Relaxed structures: Fm-3m Mg2Si(110) on P42/mnm TiO2(110)

2 cells of Mg2Si(110) on 3 of TiO2(110), with [001] along [1-10]; the film is strained by +2.6% and −0.8% in the plane and −0.3% along its normal. The learned potential PET-MAD placed the film on the substrate, for up to three pairs of terminations. DFT then relaxed up to 6 Å on each side of the interface, with the rest of the substrate held and the rest of the film rigid, and the same atoms of each slab alone.

The interface (40 Mg, 72 O, 20 Si and 36 Ti atoms), relaxed in r2SCAN+rVV10:
168
Lattice="0 6.4877 0 -8.8722 0 0 0 0 53.76" pbc="T T F"
O -8.862 6.484 6.779
O -5.905 6.484 6.779
O -2.947 6.484 6.779
Ti -7.375 0.003 7.841
Ti -4.418 0.003 7.841
Ti -1.461 0.003 7.841
O -7.389 2.026 7.907
O -4.431 2.026 7.907
O -1.474 2.026 7.907
O -7.388 4.46 7.913
O -4.43 4.46 7.913
O -1.473 4.46 7.913
Ti -8.869 3.245 8.235
Ti -5.911 3.245 8.235
Ti -2.954 3.245 8.235
O -5.915 0.003 9.318
O -2.957 0.003 9.318
O 0 0.003 9.318
O -5.915 3.242 10.032
O -2.957 3.242 10.032
O 0 3.242 10.032
Ti -8.861 6.487 11.17
Ti -5.903 6.487 11.17
Ti -2.946 6.487 11.17
O -7.394 1.298 11.279
O -4.436 1.298 11.279
O -1.479 1.298 11.279
O -7.394 5.187 11.278
O -4.437 5.187 11.278
O -1.48 5.187 11.278
Ti -7.394 3.243 11.39
Ti -4.437 3.243 11.39
Ti -1.479 3.243 11.39
O -5.915 3.244 12.566
O -2.957 3.244 12.566
O 0 3.244 12.566
O -5.915 0 13.27
O -2.957 0 13.27
O 0 0 13.27
Ti -7.394 0 14.54
Ti -4.436 0 14.54
Ti -1.479 0 14.54
O -7.394 1.974 14.54
O -4.436 1.974 14.54
O -1.479 1.974 14.54
Ti -5.915 3.244 14.54
Ti -2.957 3.244 14.54
Ti 0 3.244 14.54
O -7.394 4.514 14.54
O -4.436 4.514 14.54
O -1.479 4.514 14.54
O -5.915 0 15.81
O -2.957 0 15.81
O 0 0 15.81
O -5.915 3.244 16.514
O -2.957 3.244 16.514
O 0 3.244 16.514
Ti -5.915 0 17.784
Ti -2.957 0 17.784
Ti 0 0 17.784
O -7.394 1.27 17.784
O -4.436 1.27 17.784
O -1.479 1.27 17.784
Ti -7.394 3.244 17.784
Ti -4.436 3.244 17.784
Ti -1.479 3.244 17.784
O -7.394 5.218 17.784
O -4.436 5.218 17.784
O -1.479 5.218 17.784
O -5.915 3.244 19.054
O -2.957 3.244 19.054
O 0 3.244 19.054
O -5.915 0 19.758
O -2.957 0 19.758
O 0 0 19.758
Ti -1.478 0 20.876
O -7.394 1.972 21.037
O -4.436 1.973 21.037
Ti -5.913 3.243 20.977
Ti -2.955 3.245 21.048
Ti 0 3.243 21.047
O -7.393 4.515 21.037
O -4.436 4.516 21.037
Ti -4.508 0 21.072
O -1.478 1.965 21.051
O -1.479 4.523 21.05
Ti -7.321 6.486 21.072
O -8.849 0 22.305
O -5.915 0 22.316
O -2.98 0 22.304
O -8.857 3.245 23.031
O -5.915 3.245 22.997
O -2.972 3.245 23.031
Ti -2.929 0.002 24.116
Ti -0.03 0.002 24.117
O -1.478 1.292 24.237
O -1.478 5.198 24.238
Ti -7.349 3.246 24.279
Ti -4.482 3.245 24.281
Ti -1.479 3.246 24.341
O -7.483 1.258 24.597
O -4.346 1.258 24.596
O -7.483 5.232 24.597
O -4.346 5.232 24.596
Ti -5.915 0.001 24.832
O -5.915 3.245 25.516
O -8.834 3.245 25.634
O -2.994 3.245 25.635
Mg -8.162 1.662 26.746
Mg -3.66 1.661 26.748
Mg -8.162 4.829 26.745
Mg -3.66 4.83 26.748
Si -1.475 0.002 26.987
Si -5.912 0.002 27.227
Mg -1.474 1.629 29.114
Si -8.127 3.246 29.136
Si -3.695 3.246 29.137
Mg -1.474 4.863 29.114
Mg -5.911 1.687 29.229
Mg -5.911 4.804 29.229
Si -5.911 0.002 31.431
Si -1.474 0.002 31.407
Mg -8.14 1.625 31.379
Mg -3.681 1.625 31.379
Mg -8.14 4.867 31.379
Mg -3.681 4.867 31.379
Mg -5.91 1.624 33.629
Mg -1.474 1.624 33.629
Si -8.128 3.246 33.629
Si -3.692 3.246 33.629
Mg -5.91 4.868 33.629
Mg -1.474 4.868 33.629
Si -5.91 0.002 35.858
Si -1.474 0.002 35.858
Mg -8.128 1.624 35.858
Mg -3.692 1.624 35.858
Mg -8.128 4.868 35.858
Mg -3.692 4.868 35.858
Mg -5.91 1.624 38.088
Mg -1.474 1.624 38.088
Si -8.128 3.246 38.088
Si -3.692 3.246 38.088
Mg -5.91 4.868 38.088
Mg -1.474 4.868 38.088
Si -5.91 0.002 40.317
Si -1.474 0.002 40.317
Mg -8.128 1.624 40.317
Mg -3.692 1.624 40.317
Mg -8.128 4.868 40.317
Mg -3.692 4.868 40.317
Mg -5.91 1.624 42.546
Mg -1.474 1.624 42.546
Si -8.128 3.246 42.546
Si -3.692 3.246 42.546
Mg -5.91 4.868 42.546
Mg -1.474 4.868 42.546
Si -5.91 0.003 44.823
Si -1.473 0.003 44.823
Mg -8.128 1.648 44.784
Mg -3.692 1.648 44.784
Mg -8.127 4.843 44.783
Mg -3.691 4.843 44.783
Mg -5.912 1.769 46.9
Mg -1.476 1.769 46.9
Mg -5.912 4.714 46.894
Mg -1.476 4.714 46.894
Si -8.132 3.244 46.998
Si -3.696 3.244 46.998

The strained slab of Fm-3m Mg2Si(110) alone (40 Mg and 20 Si atoms), relaxed in r2SCAN+rVV10:
60
Lattice="0 6.4877 0 -8.8722 0 0 0 0 33.6" pbc="T T F"
Si -5.909 0.003 6.786
Si -1.472 0.004 6.786
Mg -8.128 1.471 6.893
Mg -3.691 1.471 6.893
Mg -8.128 5.016 6.889
Mg -3.69 5.014 6.888
Mg -5.908 1.597 9.007
Mg -1.472 1.597 9.006
Si -8.127 3.246 8.961
Si -3.691 3.246 8.962
Mg -5.91 4.896 9.005
Mg -1.473 4.896 9.005
Mg -8.128 1.613 11.228
Mg -3.692 1.613 11.228
Mg -8.128 4.879 11.227
Mg -3.692 4.878 11.226
Si -5.91 0.003 11.262
Si -1.473 0.003 11.262
Mg -5.912 1.625 13.445
Mg -1.476 1.625 13.445
Si -8.13 3.247 13.445
Si -3.694 3.247 13.445
Mg -5.912 4.869 13.445
Mg -1.476 4.869 13.445
Si -5.912 0.003 15.674
Si -1.476 0.003 15.674
Mg -8.13 1.625 15.674
Mg -3.694 1.625 15.674
Mg -8.13 4.869 15.674
Mg -3.694 4.869 15.674
Mg -5.912 1.625 17.903
Mg -1.476 1.625 17.903
Si -8.13 3.247 17.903
Si -3.694 3.247 17.903
Mg -5.912 4.869 17.903
Mg -1.476 4.869 17.903
Si -5.912 0.003 20.133
Si -1.476 0.003 20.133
Mg -8.13 1.625 20.133
Mg -3.694 1.625 20.133
Mg -8.13 4.869 20.133
Mg -3.694 4.869 20.133
Mg -5.912 1.625 22.362
Mg -1.476 1.625 22.362
Si -8.13 3.247 22.362
Si -3.694 3.247 22.362
Mg -5.912 4.869 22.362
Mg -1.476 4.869 22.362
Si -5.911 0.003 24.639
Si -1.475 0.003 24.639
Mg -8.129 1.649 24.599
Mg -3.693 1.649 24.599
Mg -8.129 4.844 24.598
Mg -3.692 4.844 24.598
Mg -5.913 1.769 26.716
Mg -1.477 1.769 26.716
Mg -5.913 4.714 26.71
Mg -1.477 4.714 26.71
Si -8.133 3.245 26.814
Si -3.697 3.245 26.814
